Relaxed structures: amorphous SiO2/HfO2 with an oxide layer of 75% Sr and 25% Be

Each slab has the added oxide between SiO2 below and HfO2 above. Learned potentials melted, quenched and relaxed it. DFT then relaxed only its middle, for up to 12 steps.

A slab (Be2Hf24O104Si24Sr6), relaxed in r2SCAN:
160
Lattice="10.5 0 0 0 10.5 0 0 0 29" pbc="T T F"
O 2.17 0.05 5.396
O 4.675 0.869 5.422
O 9.89 1.242 5.356
O 7.197 1.579 5.599
O 4.207 8.718 5.758
O 5.341 3.475 5.877
Si 0.76 0.581 6.049
Si 3.661 10.243 6.026
Si 5.706 1.906 6.141
O 4.379 6.017 6.136
O 2.787 3.875 6.238
Si 8.631 1.666 6.349
Si 4.265 4.461 6.59
Si 4.683 7.5 6.748
O 0.191 9.733 6.756
O 8.65 3.185 6.938
O 0.354 4.46 6.907
O 1.183 1.843 6.974
O 6.298 7.531 7.01
Si 1.56 3.396 7.186
O 8.454 5.859 7.313
Si 9.352 4.511 7.542
O 8.646 0.603 7.591
O 3.704 10.429 7.651
O 5.608 1.663 7.758
Si 7.62 7.162 7.897
O 8.622 8.437 7.894
Si 9.533 9.768 7.898
O 3.813 7.754 8.104
O 4.452 4.374 8.215
Si 4.726 0.668 8.681
O 2.054 3.38 8.731
O 9.582 4.357 9.138
O 2.565 5.825 9.238
Si 3.205 4.357 9.29
O 10.324 10.111 9.273
O 7.541 6.504 9.418
O 5.777 10.155 9.388
Si 3.089 7.312 9.489
O 3.781 1.335 9.8
O 1.684 8.032 9.905
Si 8.801 5.538 9.997
O 9.855 6.697 10.47
O 8.187 9.31 10.519
Si 6.782 9.991 10.667
O 3.504 4.074 10.813
O 4.071 7.464 10.779
Si 10.47 10.398 10.846
O 1.417 0.675 11.014
Si 3.011 0.843 11.149
Si 0.66 7.507 11.057
O 8.102 4.855 11.249
O 6.903 0.917 11.452
O 3.541 9.895 11.589
O 9.556 0.916 11.741
O 0.111 8.946 11.704
O 6 8.94 11.683
O 5.729 3.554 11.831
Si 4.429 8.597 11.908
O 1.312 6.509 12.139
Si 4.136 3.443 12.153
Sr 8.004 7.51 12.197
O 3.465 1.928 12.271
Si 7.108 4.203 12.386
Si 8.113 1.264 12.491
O 7.919 2.854 12.863
O 6.831 5.468 13.339
O 3.781 4.114 13.543
O 4.337 8.223 13.452
Si 0.732 6.018 13.64
O 9.762 6.688 13.742
O 0.643 4.351 13.799
O 8.151 0.468 13.882
Sr 10.465 10.245 14.305
Sr 4.532 6.06 14.628
O 1.842 6.647 14.664
O 2.291 9.38 14.879
O 4.744 0.858 15.088
Si 10.488 3.548 15.125
Sr 3.039 2.592 15.248
O 8.924 3.75 15.224
Be 1.551 8.056 15.214
Hf 4.244 9.521 15.203
O 0.427 1.946 15.427
Sr 6.981 2.156 15.492
Sr 8.099 5.935 15.461
O 5.722 8.199 15.792
O 6.031 4.445 15.894
O 0.269 8.376 16.01
O 0.827 4.318 16.308
O 3.874 9.345 17.305
O 3.825 3.466 17.435
O 6.944 6.45 17.585
O 9.206 10.024 17.64
O 4.336 6.376 17.652
O 9.218 2.917 17.777
Hf 5.598 4.593 17.755
O 9.777 6.37 17.85
Hf 5.655 8.136 17.791
Hf 10.395 1.23 17.876
Hf 0.126 8.415 17.947
O 6.315 2.539 17.994
O 6.284 10.164 18.054
Hf 0.187 4.482 18.155
O 1.284 10.272 18.267
O 1.27 2.536 18.516
Be 5.843 1.113 18.695
O 1.863 7.886 18.844
Hf 3.074 9.757 19.042
O 1.847 4.917 19.137
Hf 3.082 3.058 19.168
Hf 8.188 6.413 19.224
O 7.006 4.679 19.331
Hf 3.172 6.413 19.272
Hf 7.935 9.942 19.317
O 4.093 1.133 19.404
Hf 7.903 2.87 19.352
O 7.023 8.121 19.41
O 9.498 1.147 19.683
O 4.331 4.65 19.75
O 4.318 8.191 19.686
O 9.505 8.246 19.696
O 9.463 4.615 19.79
O 6.909 1.143 19.899
O 3.117 2.912 21.379
O 8.368 2.905 21.375
O 3.11 6.421 21.383
O 8.361 6.415 21.376
O 3.107 9.918 21.38
O 8.358 9.916 21.374
O 0.395 2.913 21.567
O 5.644 2.913 21.567
O 0.388 6.415 21.575
O 5.636 6.416 21.577
O 0.386 9.916 21.574
O 5.635 9.914 21.576
Hf 4.523 1.165 21.863
Hf 9.773 1.165 21.86
Hf 4.527 4.662 21.864
Hf 9.779 4.661 21.858
Hf 4.521 8.167 21.868
Hf 9.773 8.166 21.86
Hf 1.86 2.913 22.962
Hf 7.112 2.91 22.959
Hf 1.858 6.415 22.965
Hf 7.111 6.413 22.961
Hf 1.856 9.916 22.964
Hf 7.108 9.914 22.96
O 3.151 1.166 23.337
O 8.402 1.16 23.333
O 3.155 4.664 23.333
O 8.406 4.66 23.327
O 3.15 8.171 23.34
O 8.402 8.165 23.331
O 0.709 1.169 23.389
O 5.961 1.167 23.388
O 0.715 4.662 23.388
O 5.967 4.661 23.388
O 0.709 8.166 23.388
O 5.962 8.164 23.391

A slab (Be2Hf24O104Si24Sr6), relaxed in r2SCAN:
160
Lattice="10.5 0 0 0 10.5 0 0 0 29" pbc="T T F"
O 2.688 8.373 5.313
O 8.114 7.74 5.41
O 5.634 8.903 5.352
O 8.917 5.226 5.645
O 0.233 7.231 5.634
O 9.83 2.774 5.857
O 2.514 5.866 5.982
Si 4.132 8.754 6.014
O 1.936 1.716 6.133
O 7.098 3.295 6.061
Si 9.237 6.753 6.073
Si 1.753 7.309 6.16
Si 7.04 8.724 6.157
O 4.581 2.198 6.322
O 4.945 4.82 6.303
Si 8.638 3.799 6.358
O 7.721 10.191 6.376
O 3.812 10.216 6.622
O 10.269 0.332 6.729
Si 0.407 1.832 6.684
Si 5.612 3.394 6.726
Si 3.354 1.25 6.834
Si 3.883 5.871 6.878
O 4.424 7.41 6.903
Si 8.854 0.055 7.488
O 9.16 6.843 7.696
O 6.888 8.104 7.678
O 1.863 7.658 7.78
O 8.757 3.938 7.985
O 0.353 2.418 8.223
O 8.46 1.379 8.338
O 5.71 3.415 8.331
O 3.043 1.366 8.402
O 3.432 5.638 8.433
O 9.001 9.326 8.533
Si 8.254 7.881 8.55
Si 9.342 2.672 8.816
Si 2.546 6.866 9.058
Si 5.694 3.204 9.938
O 1.338 6.192 9.941
Si 3.343 1.49 9.983
O 3.432 7.787 10.044
O 8.052 7.429 10.06
O 4.145 2.85 10.329
O 6.589 1.992 10.431
O 9.27 2.984 10.369
O 4.176 0.176 10.473
O 6.04 4.571 10.762
O 1.99 1.666 10.867
O 6.125 8.853 11.089
Si 1.277 5.78 11.497
Si 7.408 7.899 11.464
O 8.632 0.617 11.636
Si 3.604 7.548 11.633
Si 5.054 9.964 11.637
O 1.736 4.235 11.725
Be 6.853 1.511 11.85
Si 9.047 2.212 11.77
O 4.622 6.37 12.049
Si 1.521 2.637 12.077
Si 5.951 5.388 12.15
O 7.117 6.508 12.24
O 2.245 6.896 12.236
O 10.361 5.962 12.274
O 10.491 2.278 12.431
O 3.956 8.946 12.399
O 8.338 8.685 12.487
O 5.773 0.583 12.564
O 7.78 2.663 12.665
Si 9.078 10.082 12.883
O 0.106 9.82 13.095
O 2.24 2.328 13.488
O 5.819 4.609 13.551
Si 10.373 5.688 13.875
Sr 4.638 2.304 14.2
O 10.218 4.106 14.223
O 8.384 0.15 14.255
Sr 3.841 6.143 14.544
O 1.322 6.029 14.599
Sr 1.707 10.258 14.67
O 9.371 6.505 14.841
Sr 7.908 3.706 14.909
Be 7.05 0.29 15.003
Hf 1.503 3.463 15.21
O 3.922 0.324 15.25
O 3.314 4.02 15.292
O 6.449 9.461 15.5
O 6.734 1.611 15.855
Sr 8.618 8.672 15.856
O 1.294 1.751 16.195
O 3.805 7.834 16.202
Hf 0.429 6.59 16.427
Hf 4.702 9.498 16.421
O 0.767 8.595 16.49
O 0.775 4.592 16.795
O 9.234 6.797 17.519
O 8.322 3.114 17.726
Hf 7.228 1.497 17.813
O 3.07 10.311 17.848
O 8.369 10.381 17.776
O 3.033 3.229 18.017
O 1.798 6.67 18.019
Hf 1.843 1.543 18.103
Hf 1.669 8.725 18.37
O 5.457 9.254 18.393
Hf 1.657 4.699 18.649
O 0.607 0.058 18.712
O 5.559 4.591 18.738
O 5.525 1.544 18.969
O 0.575 2.847 18.969
Sr 4.897 6.803 19.294
Hf 4.43 3.321 19.481
Hf 9.233 3.459 19.495
Hf 9.207 6.764 19.51
O 0.083 8.317 19.523
Hf 9.327 10.073 19.512
Hf 4.302 10.348 19.545
O 0.014 5.184 19.635
O 8.395 1.512 19.913
O 3.074 8.665 19.922
O 3.015 1.459 19.979
O 3.101 4.947 20.021
O 8.069 5.091 20.019
O 8.093 8.473 20.003
O 4.188 3.285 21.648
O 9.44 3.277 21.65
O 4.195 6.777 21.648
O 9.443 6.78 21.647
O 9.443 10.277 21.649
O 4.193 10.275 21.65
O 1.663 3.278 21.845
O 6.914 3.279 21.844
O 1.669 6.78 21.839
O 6.918 6.78 21.847
O 1.667 10.279 21.845
O 6.917 10.277 21.841
Hf 2.779 1.529 22.134
Hf 8.031 1.529 22.134
Hf 2.782 5.029 22.131
Hf 8.03 5.029 22.133
Hf 2.786 8.53 22.133
Hf 8.035 8.529 22.134
Hf 0.194 3.277 23.233
Hf 5.443 3.279 23.231
Hf 0.2 6.778 23.229
Hf 5.448 6.778 23.233
Hf 0.198 10.276 23.233
Hf 5.45 10.277 23.232
O 4.154 1.534 23.602
O 9.402 1.529 23.606
O 4.151 5.031 23.608
O 9.403 5.031 23.604
O 4.159 8.528 23.607
O 9.409 8.53 23.607
O 1.343 1.527 23.66
O 6.593 1.527 23.657
O 1.344 5.029 23.655
O 6.593 5.027 23.658
O 1.35 8.527 23.656
O 6.6 8.53 23.659

A slab (Be2Hf24O104Si24Sr6), relaxed in r2SCAN:
160
Lattice="10.5 0 0 0 10.5 0 0 0 29" pbc="T T F"
O 8.064 9.692 5.319
O 6.904 7.275 5.56
O 8.141 2.042 5.76
O 1.685 6.778 5.83
O 9.667 7.594 5.835
O 1.143 9.414 5.824
O 4.306 6.373 5.957
Si 8.178 8.204 6.024
O 1.596 1.596 6.138
O 2.412 4.269 6.198
Si 8.206 0.493 6.314
Si 0.683 7.931 6.358
O 10.346 3.455 6.513
Si 2.838 5.842 6.484
Si 5.647 7.048 6.612
Si 0.858 0.258 6.706
O 9.749 0.4 6.828
Si 1.409 3.101 6.771
Si 8.802 3.103 6.837
O 8.108 4.556 7.012
O 5.395 8.51 7.342
O 6.993 0.261 7.409
O 7.948 8.412 7.645
O 6.148 6.028 7.761
O 0.767 7.976 7.988
O 2.857 6.079 8.078
Si 6.639 9.309 8.077
O 8.52 2.298 8.233
O 1.36 10.481 8.229
Si 7.375 5.182 8.329
O 1.627 2.932 8.358
Si 0.899 9.18 9.079
O 6.852 3.969 9.263
O 8.206 6.154 9.326
Si 7.515 2.522 9.481
Si 3.269 5.65 9.565
O 6.298 9.426 9.636
O 6.317 1.491 9.742
O 3.366 4.068 9.78
Si 2.162 3.004 9.902
O 2.281 8.817 9.939
O 4.709 6.215 10.009
O 10.241 9.38 10.167
O 2.728 1.672 10.616
O 2.201 6.298 10.608
Si 6.179 0.175 10.677
O 8.403 2.552 10.807
O 1.044 3.622 10.939
Si 8.048 6.426 10.923
Si 2.431 7.801 11.194
O 6.624 7.051 11.416
O 9.207 7.394 11.413
O 4.773 0.226 11.47
Si 5.086 6.547 11.549
Si 10.185 8.614 11.621
O 7.379 0.072 11.722
O 8.345 5.057 11.669
Si 3.669 1.377 11.961
O 3.925 7.722 11.96
Si 8.273 3.518 12.093
O 1.173 8.207 12.136
O 4.409 2.708 12.468
Si 0.68 3.954 12.48
Be 5.411 3.822 12.649
O 4.969 5.35 12.617
O 9.582 9.611 12.722
O 9.707 3.187 12.794
O 6.915 3.38 12.944
O 2.87 0.695 13.173
O 0.56 5.389 13.189
Si 8.034 10.134 13.154
Sr 0.365 1.014 13.676
O 1.507 3.267 13.747
O 7.163 8.983 13.805
O 8.43 0.873 14.072
Sr 4.676 9.41 14.113
Be 0.535 4.489 14.491
O 2.523 8.486 14.887
Sr 3.685 6.084 15.03
Sr 3.28 2.105 15.321
Sr 7.221 2.502 15.253
O 5.348 0.733 15.608
Sr 7.855 7.696 15.636
O 10.232 4.164 15.657
O 0.837 0.009 15.836
O 4.845 3.886 15.801
O 5.314 7.63 15.799
O 0.003 7.883 15.756
Si 1.287 8.896 15.783
O 9.182 2.168 17.332
O 9.143 5.926 17.43
O 1.669 8.714 17.405
Hf 5.497 0.5 17.548
O 1.259 2.431 17.459
O 3.959 5.906 17.468
O 6.791 9.224 17.488
O 6.513 2.407 17.57
Hf 10.387 4.111 17.592
O 1.231 5.74 17.562
O 6.512 5.809 17.558
Hf 10.456 0.676 17.737
Hf 5.24 4.185 17.724
O 9.517 9.346 17.674
Hf 10.447 7.428 17.849
Hf 5.224 7.591 17.811
O 3.903 1.701 17.894
O 4.217 9.491 18.011
Hf 2.606 5.753 19.044
Hf 7.878 2.319 19.075
Hf 2.473 2.409 19.066
O 3.733 4.023 19.113
O 8.999 4.038 19.134
Hf 7.853 5.805 19.084
Hf 2.619 9.071 19.126
Hf 8.001 9.329 19.119
O 1.465 0.474 19.326
O 9.114 0.641 19.355
O 3.759 7.446 19.378
O 9.021 7.532 19.36
O 6.52 0.537 19.482
O 1.213 4.049 19.525
O 6.493 4.065 19.549
O 6.501 7.557 19.522
O 1.219 7.517 19.552
O 2.395 2.287 21.192
O 7.65 2.284 21.201
O 2.399 5.783 21.192
O 7.65 5.777 21.197
O 2.395 9.28 21.192
O 7.644 9.287 21.199
O 5.12 2.283 21.386
O 10.371 2.287 21.397
O 5.123 5.783 21.394
O 10.371 5.787 21.389
O 5.119 9.286 21.394
O 10.364 9.284 21.384
Hf 0.98 0.533 21.672
Hf 6.235 0.535 21.683
Hf 0.986 4.037 21.678
Hf 6.237 4.032 21.68
Hf 0.984 7.537 21.674
Hf 6.233 7.535 21.68
Hf 3.647 2.283 22.776
Hf 8.898 2.284 22.787
Hf 3.647 5.782 22.78
Hf 8.9 5.784 22.782
Hf 3.644 9.283 22.779
Hf 8.898 9.283 22.781
O 2.348 0.533 23.145
O 2.351 7.535 23.149
O 4.789 0.538 23.204
O 7.601 0.538 23.16
O 10.043 0.529 23.2
O 2.349 4.039 23.155
O 4.791 4.029 23.199
O 7.601 4.033 23.158
O 10.045 4.039 23.205
O 4.793 7.533 23.205
O 7.604 7.533 23.151
O 10.046 7.536 23.202

A slab (Be2Hf24O104Si24Sr6), relaxed in r2SCAN:
160
Lattice="10.5 0 0 0 10.5 0 0 0 29" pbc="T T F"
O 3.106 8.949 5.383
O 0.48 10.253 5.412
O 5.95 8.423 5.534
O 4.925 0.256 5.863
O 8.492 9.428 5.97
O 8.967 1.576 6.112
Si 4.584 9.181 6.061
Si 1.683 9.349 6.106
O 7.892 6.78 6.209
Si 9.61 0.079 6.29
Si 7.364 8.308 6.378
O 0.907 7.991 6.499
O 6.48 2.259 6.626
O 8.209 4.13 6.802
O 10.202 5.732 6.921
Si 8.014 2.541 7.034
Si 5.309 1.259 7.067
Si 8.597 5.654 7.153
O 3.987 2.076 7.436
O 2.145 10.183 7.418
Si 0.682 6.831 7.577
O 4.511 8.769 7.655
O 10.131 0.107 7.848
O 2.105 6.207 7.949
O 7.072 8.589 7.961
O 5.833 0.377 8.33
Si 1.116 0.447 8.411
O 1.533 2.036 8.396
O 8.243 2.182 8.606
Si 3.064 2.583 8.634
Si 5.747 9.278 8.6
O 3.358 4.165 8.701
O 8.265 6.064 8.703
O 0.012 7.313 8.982
Si 2.675 5.5 9.269
O 4.032 6.473 9.372
Si 9.154 6.876 9.79
O 1.342 10.475 9.869
O 9.296 0.267 10.104
Si 8.456 1.651 10.101
O 5.357 8.701 10.077
O 3.459 1.953 10.151
Si 4.156 7.643 10.432
O 8.558 8.261 10.393
O 2.741 8.463 10.626
O 7.06 1.207 10.812
O 2.106 5.531 10.788
O 9.4 2.679 10.924
O 9.372 5.955 11.072
Si 9.216 9.544 11.108
Si 1.733 9.606 11.104
O 1.429 2.445 11.649
Si 2.915 1.77 11.713
O 0.246 9.149 11.67
O 4.215 6.882 11.886
O 2.54 0.109 12.103
Si 10.46 2.807 12.156
Si 6.966 0.501 12.302
Si 2.8 5.989 12.279
O 7.742 4.314 12.381
O 8.336 10.004 12.384
Si 9.058 5.269 12.512
O 10.406 4.337 12.723
O 5.756 10.152 12.829
O 3.779 2.198 12.959
O 3.215 4.744 13.163
O 1.9 7.011 13.164
O 7.086 1.811 13.257
O 10.044 1.893 13.418
Sr 3.972 8.809 13.518
Si 7.072 3.412 13.574
O 8.916 6.274 13.737
Be 4.112 3.531 13.931
Sr 10.177 8.234 13.93
O 5.674 3.948 14.029
O 8.2 3.471 14.799
Si 9.398 2.308 14.92
Sr 1.651 4.94 15.003
Sr 6.117 0.516 15.385
O 8.705 0.96 15.377
Sr 2.048 0.967 15.483
O 3.515 3.324 15.472
O 3.891 9.64 15.629
O 0.185 2.983 15.655
O 7.742 9.033 15.723
O 0.112 9.529 15.744
Sr 7.459 6.236 15.756
Be 9.045 10.045 15.978
O 5.709 2.274 17.315
O 5.667 7.546 17.261
O 2.105 7.608 17.264
O 1.985 4.833 17.387
O 5.739 4.831 17.381
O 8.922 4.872 17.412
O 9.148 7.532 17.393
O 2.053 2.312 17.498
Hf 3.889 3.482 17.527
O 2.098 10.141 17.55
O 9.031 2.377 17.632
Hf 3.863 8.866 17.567
O 5.7 10.075 17.562
O 9.067 10.105 17.607
Hf 0.405 8.805 17.726
Hf 0.31 3.428 17.846
Hf 7.365 8.777 17.789
Hf 7.33 3.482 17.959
Hf 2.138 6.201 18.907
Hf 5.56 6.184 18.935
Hf 5.59 0.922 19.045
Hf 9.142 6.183 18.985
Hf 2.135 0.941 19.068
Hf 9.082 0.93 19.097
O 3.901 2.079 19.095
O 3.861 7.323 19.073
O 7.346 7.241 19.173
O 0.408 7.278 19.179
O 0.357 2.035 19.314
O 3.858 4.775 19.289
O 7.288 2.05 19.382
O 0.292 4.751 19.416
O 3.867 10.029 19.408
O 7.328 4.747 19.502
O 0.349 10.006 19.452
O 7.369 10.012 19.496
O 2.095 0.655 21.124
O 5.596 0.655 21.127
O 9.097 0.656 21.127
O 2.098 5.907 21.133
O 5.597 5.903 21.13
O 9.1 5.907 21.13
O 2.1 3.379 21.322
O 5.599 3.376 21.324
O 9.1 3.38 21.327
O 2.1 8.628 21.325
O 5.6 8.626 21.322
O 9.098 8.628 21.324
Hf 0.349 4.495 21.615
Hf 3.85 4.493 21.613
Hf 7.349 4.492 21.612
Hf 0.348 9.743 21.608
Hf 3.85 9.741 21.607
Hf 7.35 9.742 21.61
Hf 2.099 1.904 22.71
Hf 5.598 1.904 22.713
Hf 9.099 1.904 22.713
Hf 2.098 7.157 22.718
Hf 5.599 7.155 22.714
Hf 9.098 7.156 22.715
O 0.348 0.61 23.08
O 3.849 0.609 23.078
O 7.35 0.608 23.084
O 0.352 3.05 23.137
O 7.348 3.05 23.139
O 3.849 3.05 23.138
O 0.348 5.861 23.088
O 3.85 5.859 23.086
O 7.349 5.86 23.083
O 0.348 8.303 23.137
O 3.85 8.302 23.138
O 7.347 8.301 23.138

A slab (Be2Hf24O104Si24Sr6), relaxed in r2SCAN:
160
Lattice="10.5 0 0 0 10.5 0 0 0 29" pbc="T T F"
O 5.563 3.87 5.381
O 8.309 4.967 5.395
O 2.836 3.386 5.615
O 0.028 6.51 5.654
O 0.514 9.245 5.77
O 0.252 3.848 5.878
O 1.137 1.319 6.072
Si 7.028 4.199 6.082
Si 9.777 5.136 6.117
O 6.629 0.207 6.275
O 9.182 0.542 6.294
O 7.637 2.713 6.291
Si 4.324 3.213 6.257
O 4.456 1.588 6.385
Si 1.472 2.885 6.351
O 4.326 9.26 6.434
Si 0.607 7.782 6.484
Si 0.201 0.11 6.605
Si 5.103 0.162 6.827
Si 7.81 1.194 6.79
O 2.194 7.564 6.803
O 6.644 5.121 7.378
Si 3.623 8.075 7.373
O 4.559 6.758 7.587
O 4.365 4.037 7.679
O 9.522 5.233 7.704
O 10.154 7.907 7.808
O 1.792 2.909 7.943
Si 5.218 5.362 8.146
O 0.399 10.289 8.227
O 5.194 0.178 8.434
O 7.838 1.337 8.392
O 3.38 8.829 8.799
Si 10.381 8.952 9.04
Si 9.411 4.876 9.248
Si 1.671 3.489 9.452
O 8.187 3.843 9.542
Si 4.154 10.06 9.496
O 2.904 0.549 9.656
Si 8.026 2.203 9.748
O 0.192 4.046 9.655
O 5.446 5.307 9.706
O 0.963 8.151 9.933
O 2.655 4.655 9.995
O 9.057 9.11 10.016
O 9.595 6.152 10.29
O 9.355 1.733 10.541
O 1.657 2.413 10.628
O 6.751 1.928 10.669
O 4.825 9.841 10.948
Si 2.122 0.95 10.979
Si 0.288 7.105 10.963
Si 5.423 5.131 11.312
O 0.767 0.142 11.362
Si 2.591 5.138 11.598
O 1.463 6.337 11.688
Si 8.788 8.884 11.653
O 6.834 5.739 11.775
O 4.046 5.831 11.83
Si 9.937 0.99 11.86
O 5.311 3.622 11.916
O 10.063 7.964 12.13
O 3.117 0.867 12.247
Si 6.407 2.43 12.196
O 7.476 8.175 12.203
O 8.879 10.343 12.361
Si 4.539 10.497 12.432
O 2.07 4.113 12.657
Sr 9.701 4.323 12.658
O 5.621 1.152 12.871
Si 7.062 6.787 13.035
O 10.274 1.94 13.08
O 7.662 2.867 13.058
O 4.364 9.502 13.623
O 8.376 6.15 13.807
O 5.768 6.871 13.893
Sr 1.903 2.366 14.225
Sr 2.292 8.45 14.289
O 0.026 4.818 14.95
Sr 8.663 1.524 15.066
O 2.549 6.237 15.117
O 2.297 0.179 15.235
Sr 4.716 5.284 15.202
Be 1.322 5.498 15.223
Sr 4.746 0.534 15.624
O 3.628 2.987 15.742
Hf 9.001 6.068 15.751
O 10.299 7.521 15.943
O 6.624 2.075 16.056
O 0.362 1.797 16.224
Be 1.321 0.529 16.311
O 7.312 6.971 16.316
O 8.886 4.641 17.342
O 1.159 9.944 17.432
O 5.572 9.434 17.484
Hf 3.434 3.134 17.644
O 1.669 4.326 17.603
O 5.261 4.281 17.595
O 8.642 9.653 17.58
O 8.677 2.049 17.841
Hf 10.41 8.383 17.765
Hf 6.691 2.683 17.879
Hf 7.138 8.188 17.862
Hf 0.078 2.861 17.953
O 4.777 1.627 18.081
O 2.041 1.826 18.257
O 8.946 7.22 18.534
O 1.047 7.134 18.686
O 3.612 6.49 18.851
O 6.666 6.62 19.078
Hf 8.691 0.409 19.22
Hf 8.565 5.408 19.204
Hf 1.887 5.53 19.23
Hf 5.276 10.464 19.176
Hf 1.58 0.177 19.277
Hf 5.138 5.412 19.287
O 6.865 1.3 19.38
O 10.435 1.498 19.48
O 7.004 4.099 19.645
O 10.386 4.368 19.632
O 3.48 4.033 19.71
O 6.99 9.326 19.723
O 10.394 9.461 19.695
O 3.401 9.793 19.668
O 1.682 0.09 21.354
O 5.187 0.088 21.353
O 8.685 0.092 21.355
O 1.691 5.341 21.367
O 5.19 5.34 21.367
O 8.692 5.345 21.374
O 1.686 2.814 21.559
O 5.189 2.813 21.556
O 8.688 2.817 21.562
O 1.69 8.061 21.551
O 5.189 8.059 21.552
O 8.69 8.064 21.56
Hf 3.438 3.929 21.848
Hf 3.439 9.177 21.834
Hf 6.938 9.177 21.838
Hf 10.44 9.179 21.836
Hf 6.938 3.931 21.853
Hf 10.439 3.932 21.855
Hf 1.685 1.339 22.942
Hf 5.187 1.339 22.941
Hf 8.685 1.339 22.943
Hf 1.692 6.594 22.949
Hf 5.189 6.593 22.95
Hf 8.691 6.596 22.956
O 3.437 0.046 23.305
O 6.935 0.044 23.31
O 10.434 0.044 23.311
O 3.442 5.297 23.322
O 6.939 5.298 23.328
O 10.447 5.298 23.331
O 3.436 2.487 23.371
O 6.935 2.486 23.375
O 10.436 2.486 23.377
O 3.44 7.742 23.37
O 6.938 7.741 23.371
O 10.443 7.742 23.37

A slab (Be2Hf24O104Si24Sr6), relaxed in r2SCAN:
160
Lattice="10.5 0 0 0 10.5 0 0 0 29" pbc="T T F"
O 8.124 0.929 5.359
O 7.974 6.078 5.503
O 0.269 1.223 5.631
O 9.106 3.44 5.559
O 7.489 8.835 5.576
O 5.513 0.102 5.672
Si 9.298 1.867 5.997
Si 7.098 10.354 6.021
O 2.879 0.58 6.171
O 4.642 2.486 6.264
Si 8.251 4.642 6.281
O 5.643 7.14 6.296
Si 7.268 7.373 6.256
O 1.047 9.253 6.436
O 6.774 4.021 6.481
O 4.247 4.987 6.518
Si 1.318 0.357 6.551
Si 4.408 0.924 6.555
O 2.831 7.26 6.615
Si 4.265 6.544 6.938
Si 5.257 3.793 6.95
Si 1.547 7.996 7.342
O 7.22 0.104 7.632
O 9.171 1.807 7.617
O 0.276 7.023 7.624
O 9.016 5.047 7.671
O 8.074 7.434 7.69
O 4.71 0.629 8.145
O 1.049 0.831 8.088
Si 9.333 6.546 8.245
O 5.75 8.758 8.449
O 5.366 3.629 8.563
O 4.401 6.579 8.56
O 2.059 8.61 8.749
Si 6.03 10.327 8.686
Si 10.263 1.562 8.77
O 2.837 3.448 9.123
O 0.237 2.953 9.429
Si 5.112 7.675 9.49
Si 4.321 3.627 9.753
O 9.527 6.667 9.844
O 9.667 0.553 9.903
O 6.341 0.093 10.248
Si 1.592 3.308 10.242
Si 2.432 8.67 10.29
O 6.217 7.098 10.51
O 3.995 8.351 10.454
O 4.567 4.899 10.768
O 1.407 7.599 10.916
O 2.202 10.104 10.925
O 4.74 2.569 10.954
O 1.324 4.642 11.118
Si 10.327 7.349 11.078
O 1.928 2.134 11.283
O 9.605 8.79 11.4
Si 9.573 10.437 11.381
Si 5.171 3.842 11.918
Si 6.54 10.481 11.875
Si 1.88 0.708 12.04
O 8.182 0.316 12.12
Si 6.132 7.326 12.126
O 6.697 3.953 12.332
O 0.237 0.493 12.365
O 10.268 6.387 12.384
O 6.452 8.902 12.353
Si 0.938 5.206 12.624
O 4.684 6.929 12.746
O 5.766 0.895 12.882
O 7.272 6.53 12.931
O 2.262 5.975 13.199
O 4.276 4.246 13.262
O 2.629 0.695 13.409
Be 7.109 5.039 13.375
O 0.355 4.158 13.649
Si 3.807 5.898 13.62
Sr 8.557 8.36 14.023
Sr 7.636 2.067 14.142
Sr 1.189 2.138 14.753
O 7.068 4.565 14.867
Sr 4.527 10.489 14.99
O 4.228 5.852 15.137
O 7.073 9.774 15.237
Hf 4.812 3.862 15.506
O 3.16 8.371 15.535
Sr 9.408 4.912 15.559
O 9.553 2.336 15.682
O 5.928 2.252 15.757
O 3.087 3.003 15.896
O 9.461 7.289 15.897
Be 7.72 10.16 16.515
Sr 6.04 7.707 16.999
O 7.854 0.997 17.342
O 1.109 1.403 17.436
O 5.019 4.187 17.439
Hf 2.784 8.198 17.375
O 0.728 3.921 17.477
O 8.164 9.037 17.527
O 0.939 9.279 17.46
O 4.457 9.499 17.478
O 8.05 3.685 17.622
Hf 9.728 2.353 17.654
Hf 9.963 7.888 17.702
Hf 6.322 2.402 17.833
O 4.423 1.64 17.851
Hf 2.656 2.608 17.91
O 1.278 6.755 17.965
O 3.994 6.744 18.118
O 9.474 6.178 18.72
O 6.53 6.205 18.814
Hf 0.824 5.138 19.039
Hf 4.752 5.293 19.107
Hf 1.023 10.469 19.127
Hf 4.495 0.009 19.174
O 9.698 0.986 19.176
Hf 7.985 4.933 19.204
Hf 7.932 10.246 19.183
O 2.757 4.154 19.341
O 6.34 1.076 19.359
O 2.633 1.217 19.456
O 2.732 9.133 19.526
O 6.258 3.726 19.616
O 9.785 3.763 19.621
O 9.785 8.966 19.596
O 6.238 9.094 19.633
O 4.505 10.213 21.247
O 8.005 10.213 21.249
O 1.009 4.955 21.254
O 4.506 4.964 21.252
O 8.005 4.965 21.255
O 1.005 10.206 21.251
O 1.008 2.43 21.445
O 4.506 2.438 21.448
O 8.009 2.439 21.442
O 1.006 7.679 21.436
O 4.507 7.686 21.45
O 8.005 7.686 21.448
Hf 2.756 3.551 21.737
Hf 6.257 3.555 21.733
Hf 9.76 3.553 21.736
Hf 2.755 8.8 21.729
Hf 6.255 8.803 21.735
Hf 9.757 8.802 21.73
Hf 1.005 0.962 22.836
Hf 4.505 0.965 22.833
Hf 8.006 0.969 22.832
Hf 1.006 6.217 22.834
Hf 4.505 6.215 22.838
Hf 8.005 6.218 22.839
O 2.759 4.922 23.209
O 6.254 4.924 23.207
O 9.756 4.924 23.207
O 2.755 10.17 23.201
O 6.253 10.175 23.204
O 9.755 10.172 23.203
O 2.754 2.112 23.265
O 6.258 2.115 23.257
O 9.756 2.114 23.262
O 2.751 7.364 23.26
O 6.256 7.366 23.266
O 9.76 7.367 23.259
